Relaxed surfaces of Ta9W4GaBi4Cs (P2/m)

Miller indices refer to the conventional cell with roughly a = 4.6 Å, b = 4.6 Å, c = 41.3 Å, beta = 93.2°. A slab's termination, or an adsorbate's site, needn't be the most stable one. Unless it was free, the lattice is the bulk crystal's, which may come from another functional.

A (001) slab (16 Bi, 4 Cs, 4 Ga, 36 Ta and 16 W atoms), relaxed in r2SCAN with the first 66 atoms held:
76
Lattice="6.567 0 0 -0.0076 6.5669 0 0 0 57.4979" pbc="T T F"
Bi 2.387 0.895 14.622
Bi 5.454 1.112 14.613
Bi 5.667 4.179 14.622
Bi 2.167 4.395 14.613
Cs 3.723 2.841 17.93
Cs 0.436 6.124 17.93
Bi 2.082 1.201 21.265
Bi 5.365 1.2 21.252
Bi 2.078 4.484 21.252
Bi 5.361 4.484 21.265
Ta 0.438 2.842 23.279
Ta 3.722 2.842 23.276
Ta 0.434 6.126 23.276
Ta 3.717 6.126 23.279
W 2.082 1.2 24.742
W 5.361 4.484 24.742
W 5.365 1.2 24.752
W 2.078 4.484 24.752
Ta 0.438 2.842 26.314
Ta 3.721 2.842 26.314
Ta 0.434 6.126 26.314
Ta 3.718 6.126 26.314
Ta 2.081 1.201 27.966
Ga 5.365 1.201 27.984
Ga 2.078 4.484 27.984
Ta 5.361 4.484 27.966
Ta 0.438 2.842 29.636
Ta 3.721 2.842 29.634
Ta 0.434 6.126 29.634
Ta 3.718 6.126 29.636
W 2.081 1.201 31.191
W 5.365 1.201 31.195
W 2.078 4.484 31.195
W 5.361 4.484 31.191
Ta 3.721 2.843 32.737
Ta 0.434 6.126 32.737
Ta 0.438 2.843 32.751
Ta 3.717 6.126 32.751
Ta 2.081 1.201 34.488
Ta 5.365 1.201 34.501
Ta 2.077 4.484 34.501
Ta 5.361 4.484 34.488
W 0.437 2.843 36.048
W 3.721 2.843 36.043
W 0.433 6.126 36.043
W 3.717 6.126 36.048
Ta 2.081 1.201 37.603
Ta 5.364 1.201 37.604
Ta 2.077 4.485 37.604
Ta 5.36 4.485 37.603
Ta 0.437 2.843 39.272
Ga 3.721 2.843 39.255
Ga 0.433 6.127 39.255
Ta 3.717 6.126 39.272
Ta 2.081 1.201 40.925
Ta 5.364 1.201 40.925
Ta 2.077 4.485 40.925
Ta 5.36 4.485 40.925
W 0.437 2.843 42.496
W 3.72 2.843 42.486
W 0.433 6.127 42.486
W 3.717 6.127 42.496
Ta 2.081 1.201 43.959
Ta 5.364 1.202 43.962
Ta 2.077 4.485 43.962
Ta 5.36 4.485 43.959
Cs 0.807 5.753 8.469
Bi 5.619 0.946 11.497
Bi 2.163 1.144 11.507
Bi 2.388 4.174 11.52
Bi 5.418 4.402 11.507
Bi 0.445 2.851 45.968
Bi 3.71 2.854 45.981
Bi 0.444 6.116 45.981
Bi 3.709 6.119 45.968
Cs 5.364 1.202 49.01

A (001) slab (8 Bi, 2 Cs, 2 Ga, 18 Ta and 8 W atoms), relaxed in r2SCAN with the first 29 atoms held:
38
Lattice="4.6462 0 0 0 4.6408 0 0 0 54.1759" pbc="T T F"
Bi 3.073 0 14.613
Bi 1.057 2.32 14.622
Cs 0.627 0 17.93
Bi 2.948 0 21.252
Bi 0.624 2.32 21.265
Ta 0.625 0 23.276
Ta 2.947 2.32 23.279
W 0.625 2.32 24.742
W 2.948 0 24.752
Ta 0.624 0 26.314
Ta 2.947 2.32 26.314
Ga 2.947 0 27.984
Ta 0.624 2.32 27.966
Ta 0.624 0 29.634
Ta 2.947 2.32 29.636
W 2.947 0 31.195
W 0.624 2.32 31.191
Ta 0.624 0 32.737
Ta 2.947 2.32 32.751
Ta 2.947 0 34.501
Ta 0.624 2.32 34.488
W 0.623 0 36.043
W 2.947 2.32 36.048
Ta 2.946 0 37.604
Ta 0.623 2.32 37.603
Ga 0.623 0 39.255
Ta 2.946 2.32 39.272
Ta 2.946 0 40.925
Ta 0.623 2.32 40.925
Cs 1.137 0 8.316
Bi 3.326 0 11.499
Bi 0.696 2.32 11.483
W 0.622 0 42.483
W 2.946 2.32 42.494
Ta 2.944 0 43.952
Ta 0.623 2.32 43.953
Bi 0.62 0 46.03
Bi 2.946 2.32 46.021
